Relaxed point defects in SrS (Fm-3m)

Each is one defect in a periodic cell, named by the atoms that it adds and removes. Nearby atoms may have rearranged, and its site needn't be the most stable one. Unless it was free, the lattice is the bulk crystal's, which may come from another functional.

One S vacancy (S26Sr27, charge +2), loosely relaxed in r2SCAN:
53
Lattice="9.0645 0 -9.0645 0 9.0645 -9.0645 9.0645 9.0645 0" pbc="T T T"
Sr 9.058 6.055 -15.114
S 9.117 9.115 -15.114
S 15.061 15.055 -15.113
Sr 15.12 18.117 -15.114
Sr 6.05 6.047 -12.087
S 9.071 6.033 -12.098
Sr 12.087 6.052 -12.083
S 6.038 9.069 -12.098
Sr 9.061 9.055 -12.088
S 12.087 9.113 -12.142
Sr 6.057 12.084 -12.085
S 9.115 12.082 -12.142
S 15.059 12.083 -12.141
Sr 18.12 12.083 -12.079
S 12.087 15.054 -12.14
Sr 12.087 18.113 -12.081
Sr 12.087 12.084 -11.881
S 6.04 6.035 -9.066
Sr 9.061 6.046 -9.077
Sr 6.051 9.057 -9.074
S 9.073 9.067 -9.066
Sr 12.088 9.053 -9.083
S 15.104 9.068 -9.066
Sr 9.058 12.082 -9.083
Sr 15.117 12.084 -9.078
S 9.071 15.099 -9.065
Sr 12.087 15.113 -9.079
S 9.113 3.019 -9.02
S 12.086 5.993 -9.021
S 3.024 9.111 -9.02
S 5.997 12.083 -9.025
S 12.088 12.082 -9.038
S 9.115 5.99 -6.05
Sr 9.053 9.05 -6.051
Sr 12.09 12.086 -6.051
S 6.013 3.018 -6.05
Sr 8.855 3.019 -6.05
S 3.023 6.008 -6.049
Sr 6.053 6.049 -6.05
Sr 12.088 6.247 -6.049
Sr 3.022 8.85 -6.048
S 5.992 9.111 -6.049
S 12.086 9.096 -6.049
Sr 6.248 12.082 -6.049
S 9.097 12.084 -6.049
S 3.024 3.017 -3.06
S 6.038 6.034 -3.034
Sr 9.06 6.044 -3.024
Sr 6.048 9.055 -3.023
S 9.071 9.068 -3.034
Sr 3.021 3.021 -0.211
Sr 6.047 6.046 -0.011
Sr 9.061 9.057 -0.01

One S vacancy (S26Sr27, charge +1, atomic moments summing to 0.2 μB), loosely relaxed in r2SCAN:
53
Lattice="9.0645 0 -9.0645 0 9.0645 -9.0645 9.0645 9.0645 0" pbc="T T T"
S 9.087 9.084 -15.115
S 15.088 15.083 -15.113
Sr 15.115 18.12 -15.114
Sr 6.048 6.045 -12.089
S 9.069 6.036 -12.096
S 6.041 9.065 -12.095
Sr 9.063 9.059 -12.09
S 12.088 9.084 -12.113
Sr 6.051 12.083 -12.088
S 9.087 12.083 -12.114
S 15.087 12.084 -12.113
Sr 18.123 12.083 -12.085
S 12.088 15.083 -12.112
Sr 12.087 18.119 -12.086
Sr 12.09 12.084 -12.012
S 6.041 6.037 -9.068
Sr 9.063 6.045 -9.074
Sr 6.047 9.06 -9.073
S 9.069 9.065 -9.068
Sr 12.087 9.056 -9.078
S 15.105 9.066 -9.067
Sr 9.06 12.083 -9.078
S 12.085 12.083 -9.071
Sr 15.114 12.084 -9.077
S 9.068 15.102 -9.068
Sr 12.087 15.111 -9.076
S 9.087 3.019 -9.049
S 12.086 6.019 -9.049
S 3.022 9.084 -9.049
S 6.023 12.083 -9.05
Sr 8.985 3.019 -6.051
S 9.087 6.019 -6.05
S 9.066 12.083 -6.051
Sr 12.088 12.084 -6.051
S 6.044 3.019 -6.048
S 3.023 6.039 -6.049
Sr 6.05 6.046 -6.049
Sr 12.087 6.122 -6.048
Sr 3.022 8.979 -6.049
S 6.022 9.083 -6.048
Sr 9.059 9.055 -6.05
S 12.087 9.063 -6.05
Sr 6.124 12.083 -6.046
Sr 9.06 15.112 -6.05
S 3.025 3.018 -3.029
Sr 3.023 6.047 -3.022
S 6.041 6.037 -3.031
Sr 9.063 6.041 -3.026
Sr 6.047 9.057 -3.025
S 9.069 9.065 -3.031
Sr 3.019 3.019 -0.086
Sr 6.046 6.042 -0.009
Sr 9.062 9.058 -0.009

One Sr vacancy (S27Sr26, charge -1, atomic moments summing to 0.6 μB), relaxed in r2SCAN:
53
Lattice="9.0645 0 -9.0645 0 9.0645 -9.0645 9.0645 9.0645 0" pbc="T T T"
S 12.091 12.086 -15.106
S 15.103 15.105 -15.105
S 9.061 9.064 -14.997
Sr 6.05 6.045 -12.083
S 9.066 6.045 -12.101
Sr 12.082 6.044 -12.085
S 6.042 9.064 -12.09
Sr 9.071 9.063 -12.083
S 12.09 9.064 -12.091
Sr 6.05 12.082 -12.083
S 9.066 12.082 -12.1
Sr 12.083 12.083 -12.084
S 15.105 12.086 -12.092
S 12.092 15.105 -12.094
Sr 9.067 2.989 -12.035
Sr 9.067 15.138 -12.036
Sr 6.097 2.99 -9.066
Sr 12.034 2.99 -9.068
S 9.066 3.143 -9.066
S 6.031 6.046 -9.066
Sr 9.065 6.039 -9.068
S 12.098 6.045 -9.068
S 3.135 9.064 -9.071
Sr 6.05 9.064 -9.062
S 9.066 9.064 -9.067
Sr 12.081 9.064 -9.072
S 14.995 9.064 -9.063
S 6.033 12.082 -9.066
Sr 9.066 12.089 -9.066
S 12.099 12.082 -9.068
S 9.064 14.985 -9.068
Sr 6.096 15.137 -9.066
Sr 12.033 15.137 -9.069
Sr 6.082 -0.001 -6.083
Sr 9.064 2.989 -6.097
Sr 6.048 6.044 -6.05
Sr 12.081 6.045 -6.051
Sr 2.981 9.064 -6.085
Sr 9.06 9.064 -6.05
Sr 12.081 12.082 -6.051
Sr 9.064 15.138 -6.098
S 6.038 3.023 -6.04
S 3.026 6.041 -6.042
S 9.064 6.045 -6.035
S 6.04 9.064 -6.043
S 12.089 9.064 -6.044
Sr 6.049 12.083 -6.049
S 9.065 12.082 -6.034
S 9.069 9.063 -3.136
S 3.028 3.023 -3.029
S 6.04 6.041 -3.028
Sr 6.085 9.064 -2.984
Sr 12.048 9.064 -2.987

One interstitial Sr atom (S27Sr28, charge +2), loosely relaxed in r2SCAN:
55
Lattice="9.0645 0 -9.0645 0 9.0645 -9.0645 9.0645 9.0645 0" pbc="T T T"
S 12.044 12.041 -15.15
S 15.157 15.152 -15.157
S 9.065 9.063 -15.101
Sr 13.598 13.607 -13.595
S 9.113 6.045 -12.084
S 12.084 9.016 -12.084
S 6.047 9.109 -12.084
Sr 9.067 9.064 -12.097
S 9.018 12.081 -12.083
S 15.151 12.039 -12.044
S 12.036 15.151 -12.037
Sr 6.299 6.293 -11.831
Sr 11.837 11.834 -11.839
S 9.065 3.027 -9.065
Sr 9.064 6.03 -9.066
S 12.083 6.045 -9.113
S 3.029 9.063 -9.064
Sr 6.032 9.064 -9.064
S 9.064 9.061 -9.065
Sr 12.096 9.064 -9.067
S 15.1 9.063 -9.066
S 6.047 12.081 -9.111
Sr 9.065 12.094 -9.065
S 9.065 15.098 -9.065
Sr 9.064 18.125 -9.065
Sr 6.056 3.006 -9.021
S 6.046 6.045 -9.017
Sr 3.008 6.054 -9.019
S 12.083 12.081 -9.019
Sr 11.832 6.291 -6.297
Sr 6.29 11.834 -6.291
Sr 6.057 0.043 -6.058
Sr 9.021 3.006 -6.057
Sr 0.046 6.054 -6.057
Sr 3.009 9.019 -6.056
Sr 3.038 3.035 -6.027
S 6.038 3.024 -6.039
S 3.027 6.036 -6.038
Sr 6.026 6.024 -6.027
S 9.017 6.044 -6.047
S 6.046 9.016 -6.046
Sr 9.064 9.064 -6.033
S 12.083 9.107 -6.048
S 9.11 12.081 -6.048
Sr 3.008 0.042 -3.009
Sr 0.044 3.006 -3.009
S 3.027 3.024 -3.027
Sr 6.027 3.036 -3.039
Sr 3.039 6.024 -3.039
S 6.037 6.036 -3.027
Sr 9.018 6.053 -3.009
Sr 6.056 9.018 -3.009
S 9.064 9.063 -3.029
Sr 3.009 3.006 -0.044
Sr 6.057 6.054 -0.047

One interstitial Sr atom (S27Sr28, charge +1, atomic moments summing to 0.3 μB), relaxed in r2SCAN:
55
Lattice="9.0645 0 -9.0645 0 9.0645 -9.0645 9.0645 9.0645 0" pbc="T T T"
S 9.067 9.062 -15.107
S 12.042 12.019 -15.141
S 15.153 15.171 -15.143
Sr 13.599 13.599 -13.596
S 9.111 6.042 -12.076
S 12.085 9.009 -12.083
S 6.046 9.118 -12.081
Sr 9.065 9.061 -12.102
S 15.154 12.017 -12.052
S 9.012 12.08 -12.077
S 12.041 15.17 -12.051
Sr 6.281 6.288 -11.844
Sr 11.846 11.84 -11.844
S 9.065 3.025 -9.065
Sr 9.065 6.033 -9.065
S 12.076 6.046 -9.112
S 3.021 9.065 -9.062
Sr 6.03 9.063 -9.064
S 9.064 9.061 -9.066
Sr 12.099 9.062 -9.066
S 15.107 9.064 -9.069
S 6.052 12.081 -9.118
Sr 9.064 12.093 -9.065
S 9.065 15.101 -9.065
Sr 6.05 3.01 -9.035
S 6.053 6.047 -9.018
Sr 3.016 6.052 -9.036
S 12.077 12.08 -9.012
Sr 11.849 6.286 -6.285
Sr 6.282 11.84 -6.288
Sr 6.056 0.038 -6.055
S 9.018 6.041 -6.054
Sr 3.009 9.025 -6.053
S 12.083 9.118 -6.05
S 9.117 12.08 -6.053
Sr 3.041 3.039 -6.022
S 6.042 3.021 -6.044
Sr 9.032 3.008 -6.048
S 3.02 6.039 -6.047
Sr 6.026 6.021 -6.024
Sr 0.031 6.053 -6.049
S 6.043 9.009 -6.047
Sr 9.064 9.061 -6.028
Sr 3.008 0.037 -3.011
Sr 0.034 3.008 -3.018
S 3.023 3.021 -3.021
Sr 6.023 3.039 -3.044
Sr 3.039 6.021 -3.041
S 6.044 6.039 -3.019
Sr 9.033 6.053 -3.018
Sr 6.056 9.024 -3.012
S 9.062 9.062 -3.024
Sr 3.016 3.01 -0.03
Sr 6.049 6.052 -0.029
Sr 9.064 9.063 -0.001

S in place of one Sr atom (S28Sr26, charge +2), loosely relaxed in r2SCAN:
54
Lattice="9.0645 0 -9.0645 0 9.0645 -9.0645 9.0645 9.0645 0" pbc="T T T"
S 9.413 9.414 -17.785
S 9.133 9.137 -15.709
S 12.066 12.067 -15.133
Sr 15.114 12.097 -15.102
Sr 12.104 15.115 -15.1
S 15.135 15.129 -15.11
Sr 9.071 12.181 -15.015
S 9.072 6.042 -12.093
S 6.049 9.069 -12.089
S 12.047 9.069 -12.112
S 9.072 12.045 -12.11
Sr 12.104 12.098 -12.087
S 15.136 12.085 -12.069
S 12.09 15.129 -12.069
Sr 15.107 15.106 -12.092
Sr 9.071 9.063 -11.972
S 6.049 6.044 -9.064
S 12.045 6.024 -9.064
Sr 9.071 6.163 -9.07
Sr 6.163 9.066 -9.065
S 9.07 9.07 -9.065
Sr 12.108 9.061 -9.074
S 15.047 9.078 -9.052
S 6.029 12.043 -9.063
Sr 15.029 12.02 -9.068
Sr 9.063 12.106 -9.071
S 12.074 12.076 -9.064
Sr 3.13 12.187 -9.064
S 9.081 15.048 -9.053
Sr 12.026 15.03 -9.07
S 9.143 2.429 -8.998
S 2.417 9.144 -9.003
S 6.082 3.012 -6.056
S 9.071 6.022 -6.091
S 3.007 6.081 -6.062
S 6.026 9.071 -6.089
S 12.076 9.071 -6.062
Sr 15.027 9.065 -6.111
S 9.071 12.076 -6.062
Sr 9.067 15.025 -6.112
Sr 3.03 3.029 -6.039
Sr 6.04 6.045 -6.035
Sr 3.125 9.069 -5.951
Sr 9.064 9.062 -6.022
S 9.087 9.085 -3.083
Sr 12.026 9.062 -3.11
Sr 9.068 12.021 -3.111
S 3.009 3.006 -2.988
Sr 6.041 3.032 -3.023
Sr 3.038 6.039 -3.028
S 6.048 6.042 -3.025
Sr 9.064 6.113 -2.961
Sr 6.115 9.058 -2.961
Sr 6.107 6.104 -0.009

S in place of one Sr atom (S28Sr26, charge -2), loosely relaxed in r2SCAN:
54
Lattice="9.0645 0 -9.0645 0 9.0645 -9.0645 9.0645 9.0645 0" pbc="T T T"
Sr 9.091 12.036 -15.149
S 12.118 12.087 -15.103
S 15.127 15.101 -15.09
Sr 6.119 9.058 -14.962
S 9.072 9.059 -14.958
Sr 6.077 6.026 -12.058
S 9.082 6.016 -12.095
Sr 9.071 9.055 -12.072
S 12.094 9.06 -12.096
Sr 6.073 12.095 -12.061
S 9.078 12.096 -12.089
Sr 12.083 12.083 -12.082
S 15.095 12.087 -12.108
S 12.119 15.095 -12.098
Sr 2.993 9.058 -12.026
S 6.041 9.062 -12.038
Sr 9.069 15.193 -12
S 16.551 9.049 -9.76
S 6.048 5.987 -9.059
S 12.129 6.043 -9.072
Sr 2.998 6.075 -9.066
Sr 9.076 6.055 -9.064
Sr 6.032 9.047 -9.067
S 3.146 9.06 -9.063
S 9.018 9.066 -9.064
Sr 11.917 9.053 -9.089
Sr 2.999 12.043 -9.066
Sr 15.249 11.956 -9.087
S 6.053 12.112 -9.061
Sr 9.076 12.072 -9.064
S 12.127 12.066 -9.072
S 9.134 3.2 -9.036
S 9.143 14.909 -9.035
S 14.704 9.06 -8.737
Sr 6.075 6.028 -6.063
Sr 0.023 6.079 -6.091
Sr 12.098 6.051 -6.062
Sr 2.958 9.059 -6.119
S 6.042 9.062 -6.087
Sr 9.071 9.053 -6.068
Sr 6.072 12.094 -6.062
Sr 12.097 12.065 -6.057
S 6.064 3.016 -6.028
S 3.054 6.03 -6.035
S 9.084 6.03 -6.025
S 12.115 9.059 -6.049
S 9.082 12.08 -6.03
S 9.167 9.059 -3.234
S 6.027 6.024 -3.052
Sr 6.061 9.054 -3.121
S 3.054 3.021 -3.031
Sr 3.021 6.034 -3.012
Sr 9.075 11.99 -2.944
Sr 6.194 6.165 -0.027

S in place of one Sr atom (S28Sr26, charge -4), loosely relaxed in r2SCAN:
54
Lattice="9.0645 0 -9.0645 0 9.0645 -9.0645 9.0645 9.0645 0" pbc="T T T"
Sr 6.326 9.067 -15.371
Sr 9.067 11.822 -15.36
S 12.131 12.07 -15.128
S 15.13 15.067 -15.129
S 9.294 8.834 -14.609
Sr 6.082 6.032 -12.098
S 9.058 6.031 -12.106
Sr 12.07 6.062 -12.084
S 6.04 9.044 -12.107
S 12.1 9.065 -12.106
Sr 6.078 12.048 -12.122
Sr 12.102 12.046 -12.096
S 9.086 12.096 -12.112
S 15.129 12.07 -12.137
Sr 9.078 15.14 -12.062
S 12.113 15.084 -12.115
Sr 12.058 18.12 -12.061
Sr 9.063 9.069 -11.94
S 9.289 3.518 -9.294
S 14.616 8.853 -9.28
Sr 6.313 2.76 -9.068
S 6.044 6.03 -9.084
S 12.101 6.031 -9.067
Sr 9.062 6.189 -9.074
S 3.162 9.033 -9.093
Sr 6.02 9.053 -9.087
Sr 11.945 9.07 -9.075
S 6.052 12.081 -9.087
Sr 9.079 12.106 -9.088
S 12.097 12.091 -9.086
S 9.094 14.967 -9.095
Sr 12.061 15.133 -9.082
S 8.992 9.137 -8.988
S 8.191 0.892 -8.174
S 3.058 6.008 -6.061
Sr 6.069 6.01 -6.08
Sr 12.1 6.034 -6.084
Sr 0.034 6.081 -6.095
Sr 2.98 9.036 -6.103
S 6.046 9.045 -6.057
Sr 6.067 12.063 -6.07
S 9.084 12.083 -6.06
Sr 12.121 12.057 -6.083
S 5.997 3.068 -6.001
S 9.08 6.015 -6.05
Sr 9.081 9.048 -6.016
S 12.106 9.05 -6.048
S 9.088 9.041 -3.155
S 3.064 3.016 -3.068
S 6.053 6.002 -3.065
Sr 0.034 2.976 -2.993
Sr 6.092 9.035 -2.986
Sr 2.986 2.969 -0.036
Sr 6.094 6.083 -0.035

S in place of one Sr atom (S28Sr26, charge -1, atomic moments summing to 0.6 μB), loosely relaxed in r2SCAN:
54
Lattice="9.0645 0 -9.0645 0 9.0645 -9.0645 9.0645 9.0645 0" pbc="T T T"
Sr 12.025 12.028 -18.124
Sr 12.015 9.067 -15.177
Sr 9.076 12.036 -15.157
Sr 9.073 6.099 -15.135
S 12.103 12.094 -15.097
S 15.113 15.12 -15.115
Sr 6.111 9.073 -14.994
S 9.055 9.067 -14.967
Sr 6.054 6.032 -12.081
S 9.061 6.038 -12.087
Sr 9.082 9.067 -12.078
S 12.114 9.059 -12.076
Sr 6.05 12.081 -12.076
S 9.069 12.096 -12.081
Sr 12.085 12.085 -12.08
S 15.112 12.06 -12.067
S 12.096 15.102 -12.09
Sr 9.075 2.992 -12.021
Sr 3.009 9.062 -12.021
S 6.05 9.057 -12.05
S 16.826 8.619 -9.74
S 9.062 3.161 -9.056
Sr 9.08 6.048 -9.057
Sr 2.994 6.106 -9.065
S 6.044 6.055 -9.067
S 12.122 6.056 -9.071
S 3.149 9.066 -9.065
Sr 6.042 9.072 -9.052
S 9.068 9.066 -9.06
Sr 11.999 9.057 -9.078
S 6.046 12.097 -9.059
Sr 9.076 12.064 -9.056
S 12.13 12.071 -9.062
Sr 6.1 15.095 -9.096
Sr 6.117 3.091 -9.048
S 9.098 14.958 -9.049
S 14.97 9.126 -8.92
Sr 6.049 6.042 -6.053
Sr 9.073 9.069 -6.074
S 12.128 9.069 -6.058
S 6.046 3.024 -6.033
S 3.03 6.041 -6.045
S 9.069 6.048 -6.025
Sr 12.089 6.05 -6.048
S 6.046 9.067 -6.043
Sr 6.055 12.093 -6.042
S 9.069 12.094 -6.027
Sr 12.085 12.083 -6.044
S 9.116 9.07 -3.171
S 6.009 6.013 -3.053
Sr 6.058 9.032 -3.083
S 3.032 3.017 -3.022
Sr 3.006 6.032 -3.028
Sr 9.052 6.075 -2.979

S in place of one Sr atom (S28Sr26, charge -3, atomic moments summing to 0.6 μB), relaxed in r2SCAN:
54
Lattice="9.0645 0 -9.0645 0 9.0645 -9.0645 9.0645 9.0645 0" pbc="T T T"
Sr 9.082 11.971 -15.217
S 12.113 12.074 -15.118
S 15.119 15.075 -15.129
S 9.153 8.848 -14.709
Sr 6.076 6.034 -12.099
S 9.068 6.019 -12.099
Sr 12.072 6.034 -12.087
S 6.047 9.047 -12.127
S 12.097 9.05 -12.114
Sr 6.06 12.048 -12.104
Sr 12.102 12.048 -12.089
S 9.08 12.08 -12.105
S 15.119 12.061 -12.12
S 12.108 15.073 -12.117
Sr 12.06 18.105 -12.072
Sr 9.068 9.048 -11.979
Sr 9.076 15.147 -12.042
S 9.179 3.469 -9.283
S 14.758 8.897 -9.189
Sr 6.263 2.812 -9.059
S 6.043 6.004 -9.08
S 12.088 6.011 -9.075
Sr 9.06 6.183 -9.07
S 3.174 9.021 -9.105
Sr 6.033 9.037 -9.091
Sr 12.003 9.048 -9.081
S 6.031 12.062 -9.082
Sr 9.078 12.095 -9.085
S 12.12 12.072 -9.084
S 9.072 14.965 -9.079
Sr 12.051 15.127 -9.085
S 9.023 9.121 -9.018
S 8.555 1.138 -8.261
Sr 6.299 0.034 -6.287
S 3.049 6 -6.058
Sr 6.056 6.023 -6.073
Sr 12.104 6.043 -6.08
Sr 2.931 9.036 -6.13
S 6.032 9.041 -6.056
S 12.122 9.047 -6.059
Sr 12.111 12.046 -6.08
Sr 6.051 12.056 -6.069
S 9.074 12.058 -6.065
Sr 9.085 15.099 -6.086
S 6.012 3.052 -6.01
S 9.076 6.02 -6.044
Sr 9.08 9.04 -6.038
S 9.079 9.042 -3.172
S 3.048 3.002 -3.06
S 6.047 6.002 -3.058
Sr 6.095 9.029 -2.988
Sr 9.083 12.027 -3.031
Sr 2.944 2.93 -0.022
Sr 6.08 6.048 -0.031

Sr in place of one S atom (S26Sr28, charge +2), loosely relaxed in r2SCAN:
54
Lattice="9.0645 0 -9.0645 0 9.0645 -9.0645 9.0645 9.0645 0" pbc="T T T"
Sr 15.143 15.141 -18.111
Sr 11.041 11.039 -16.15
S 9.182 9.181 -15.088
Sr 15.088 12.105 -15.085
Sr 12.106 15.09 -15.088
S 15.129 15.129 -15.093
Sr 18.114 15.089 -15.092
Sr 15.087 18.115 -15.089
Sr 12.082 6.046 -12.079
Sr 6.061 6.061 -12.069
S 9.087 6.055 -12.074
S 6.055 9.082 -12.072
Sr 6.051 12.08 -12.088
Sr 12.109 12.105 -12.106
S 15.128 12.097 -12.065
Sr 18.114 12.103 -12.104
Sr 9.083 15.139 -12.053
S 12.101 15.128 -12.065
Sr 12.103 18.113 -12.112
S 12.112 9.049 -12.043
Sr 9.082 9.085 -12.038
Sr 15.146 9.079 -12.047
S 9.05 12.109 -12.048
S 12.108 6.085 -9.076
Sr 12.099 9.079 -9.05
S 6.08 12.109 -9.083
Sr 9.079 12.099 -9.052
S 12.089 12.089 -9.12
Sr 15.088 12.104 -9.08
Sr 12.101 15.083 -9.081
S 6.053 6.056 -9.043
Sr 9.08 6.092 -9.048
Sr 6.097 9.084 -9.047
S 9.09 9.086 -9.042
S 15.126 9.094 -9.035
S 9.093 15.129 -9.038
S 9.187 3.043 -8.94
S 3.045 9.178 -8.948
Sr 12.006 12.006 -6.125
S 5.885 3.013 -6.048
S 3.021 5.889 -6.046
Sr 6.054 6.041 -6.047
S 9.056 6.083 -6.022
S 6.084 9.047 -6.017
S 12.093 9.009 -6.04
Sr 9.08 9.078 -6.03
S 9.011 12.091 -6.041
Sr 8.612 3.261 -5.812
Sr 3.259 8.617 -5.802
S 3.021 3.014 -3.178
S 6.038 6.04 -3.026
S 9.095 9.092 -3.002
Sr 3.25 3.263 -0.449
Sr 8.998 9.001 -0.064

Sr in place of one S atom (S26Sr28, charge +4), loosely relaxed in r2SCAN:
54
Lattice="9.0645 0 -9.0645 0 9.0645 -9.0645 9.0645 9.0645 0" pbc="T T T"
Sr 15.15 15.149 -18.108
Sr 11.126 11.126 -16.068
Sr 9.064 6.031 -15.086
Sr 6.031 9.062 -15.087
S 9.276 9.275 -15.097
S 15.096 15.094 -15.086
Sr 9.066 3.047 -12.094
Sr 6.076 6.075 -12.056
S 9.104 6.061 -12.072
Sr 12.098 6.06 -12.065
Sr 3.046 9.063 -12.096
S 6.062 9.102 -12.073
S 12.115 9.133 -12.112
Sr 6.063 12.097 -12.069
S 9.132 12.114 -12.115
S 15.094 12.108 -12.104
S 12.11 15.094 -12.1
Sr 9.088 9.086 -12.028
Sr 15.15 9.087 -12.045
Sr 9.089 15.15 -12.046
Sr 12.122 12.121 -11.86
Sr 6.037 3.045 -9.068
Sr 3.047 6.034 -9.067
Sr 12.106 9.071 -9.058
Sr 9.075 12.104 -9.059
S 12.102 12.098 -9.052
S 12.116 6.017 -8.995
S 6.062 6.06 -9.027
Sr 9.088 6.097 -9.046
Sr 6.105 9.085 -9.048
S 9.099 9.095 -9.034
S 15.13 9.105 -9.026
S 6.023 12.113 -9.002
S 9.108 15.129 -9.025
S 9.278 3.028 -8.852
S 3.038 9.277 -8.853
Sr 12.014 12.013 -6.117
S 5.846 3.023 -6.043
S 3.026 5.847 -6.041
S 9.137 6.017 -6.016
Sr 6.066 6.06 -6.034
Sr 12.124 6.274 -6.009
S 6.023 9.134 -6.018
Sr 9.077 9.071 -6.027
S 12.1 9.079 -6.032
Sr 6.275 12.124 -6.012
S 9.081 12.096 -6.031
Sr 8.51 3.223 -5.849
Sr 3.227 8.514 -5.842
S 3.025 3.024 -3.22
S 6.048 6.048 -3.02
S 9.105 9.106 -3.005
Sr 3.222 3.22 -0.552
Sr 9.003 9.004 -0.067

Sr in place of one S atom (S26Sr28, charge -2), relaxed in r2SCAN:
54
Lattice="9.0645 0 -9.0645 0 9.0645 -9.0645 9.0645 9.0645 0" pbc="T T T"
Sr 15.132 15.144 -18.114
Sr 10.978 10.929 -16.22
Sr 9.059 6.041 -15.094
Sr 6.051 9.059 -15.086
S 9.085 9.087 -15.097
S 15.105 15.107 -15.094
Sr 9.071 3.048 -12.082
Sr 6.054 6.061 -12.075
S 9.069 6.069 -12.066
Sr 3.044 9.06 -12.078
S 6.066 9.081 -12.064
Sr 9.111 9.109 -12.086
Sr 12.081 12.069 -12.109
S 15.122 12.096 -12.072
Sr 9.082 15.147 -12.058
S 12.101 15.109 -12.089
S 12.148 9.019 -12.012
Sr 15.152 9.072 -12.042
S 9.04 12.142 -12.017
Sr 6.048 3.046 -9.06
Sr 3.034 6.044 -9.071
S 6.065 6.069 -9.058
S 12.126 6.126 -9.106
S 9.075 9.085 -9.056
Sr 12.099 9.089 -9.051
S 6.113 12.142 -9.089
S 12.093 12.098 -9.091
S 9.123 3.039 -9.01
Sr 9.108 6.056 -9.025
S 3.032 9.093 -9.046
Sr 6.043 9.111 -9.019
S 15.125 9.103 -9.04
Sr 9.088 12.105 -9.043
S 9.083 15.122 -9.047
S 3.012 5.921 -6.052
Sr 12.058 6.041 -6.073
Sr 12.041 12.038 -6.089
S 5.927 3.017 -6.031
Sr 6.049 6.033 -6.044
S 9.021 6.124 -6.003
S 6.118 9.015 -5.981
S 12.097 9.03 -6.034
Sr 9.08 9.09 -6.032
Sr 6.02 12.066 -6.049
S 9.038 12.096 -6.037
Sr 8.741 3.234 -5.849
Sr 3.254 8.715 -5.807
S 3.034 3.018 -3.143
Sr 6.038 3.024 -3.022
Sr 3.021 6.031 -3.011
S 6.046 6.052 -3.02
S 9.089 9.104 -3.006
Sr 3.211 3.229 -0.329
Sr 9.015 9.006 -0.053

Sr in place of one S atom (S26Sr28, charge -4), relaxed in r2SCAN:
54
Lattice="9.0645 0 -9.0645 0 9.0645 -9.0645 9.0645 9.0645 0" pbc="T T T"
Sr 9.082 9.079 -18.113
Sr 15.079 15.075 -18.122
S 9.035 9.031 -15.123
Sr 12.084 12.003 -15.11
S 15.121 15.124 -15.117
Sr 15.109 18.117 -15.113
S 9.053 6.037 -12.096
S 6.028 9.048 -12.102
S 12.078 9.033 -12.083
Sr 9.072 9.082 -12.117
Sr 15.069 9.079 -12.124
Sr 6.045 12.076 -12.083
S 9.013 12.078 -12.058
Sr 9.072 15.075 -12.115
S 12.077 15.125 -12.072
Sr 15.068 15.076 -12.126
Sr 12.081 18.117 -12.084
S 15.147 12.077 -12.047
Sr 12.058 12.083 -11.936
S 9.008 3.014 -9.122
S 6.034 6.037 -9.077
Sr 9.08 6.015 -9.051
S 12.071 6.062 -9.105
S 3.007 9.029 -9.096
S 9.057 9.05 -9.073
Sr 6.012 9.082 -9.058
Sr 12.069 9.054 -9.092
S 15.098 9.053 -9.077
S 6.073 12.078 -9.115
Sr 9.042 12.077 -9.09
Sr 15.1 12.077 -9.083
S 9.057 15.106 -9.072
Sr 12.07 15.095 -9.091
S 12.077 12.074 -9.03
S 5.996 3.01 -6.054
S 3.01 5.962 -6.055
Sr 6.042 6.031 -6.051
S 9.026 6.06 -6.06
Sr 12.075 6.232 -6.055
Sr 3.007 8.806 -6.058
S 6.046 9.034 -6.051
Sr 9.04 9.054 -6.061
S 12.074 9.104 -6.057
Sr 6.196 12.083 -6.072
S 9.1 12.074 -6.054
Sr 12.078 12.07 -6.051
Sr 9.04 15.095 -6.06
Sr 8.9 3.015 -6.036
S 3.011 3.01 -3.069
Sr 3.014 6.031 -3.021
S 6.027 6.042 -3.039
S 9.052 9.053 -3.032
Sr 9.048 12.077 -3.028
Sr 3.03 3.016 -0.161

Sr in place of one S atom (S26Sr28, charge +3, atomic moments summing to 0.2 μB), loosely relaxed in r2SCAN:
54
Lattice="9.0645 0 -9.0645 0 9.0645 -9.0645 9.0645 9.0645 0" pbc="T T T"
Sr 15.144 15.142 -18.115
Sr 11.068 11.062 -16.127
S 9.22 9.219 -15.092
S 15.112 15.111 -15.096
Sr 18.115 15.086 -15.091
Sr 15.086 18.114 -15.091
Sr 12.086 6.048 -12.079
Sr 6.065 6.064 -12.065
S 9.092 6.052 -12.076
S 6.053 9.089 -12.077
S 12.109 9.083 -12.081
Sr 6.048 12.084 -12.082
S 9.081 12.107 -12.082
S 15.112 12.097 -12.083
Sr 18.114 12.102 -12.109
Sr 9.08 15.142 -12.05
S 12.099 15.111 -12.082
Sr 12.103 18.114 -12.108
Sr 9.078 9.078 -12.036
Sr 15.144 9.078 -12.05
Sr 12.113 12.111 -12.01
Sr 9.077 6.094 -9.052
Sr 6.094 9.078 -9.052
Sr 12.097 9.07 -9.059
Sr 9.071 12.097 -9.059
S 12.087 12.088 -9.104
Sr 15.084 12.102 -9.08
Sr 12.103 15.086 -9.079
S 12.107 6.047 -9.044
S 6.054 6.052 -9.038
S 9.088 9.087 -9.041
S 15.123 9.095 -9.034
S 6.048 12.107 -9.049
S 9.095 15.122 -9.034
S 9.223 3.036 -8.907
S 3.037 9.218 -8.91
Sr 12.001 12 -6.129
S 5.862 3.014 -6.049
S 3.016 5.861 -6.049
Sr 6.05 6.048 -6.044
S 9.086 6.047 -6.022
Sr 12.112 6.12 -6.018
S 12.089 9.025 -6.041
S 6.049 9.083 -6.021
Sr 9.071 9.07 -6.032
Sr 6.12 12.112 -6.017
S 9.026 12.088 -6.042
Sr 8.559 3.236 -5.832
Sr 3.239 8.557 -5.826
S 3.016 3.014 -3.203
S 6.038 6.039 -3.026
S 9.095 9.095 -3.007
Sr 3.233 3.236 -0.505
Sr 8.993 8.993 -0.072
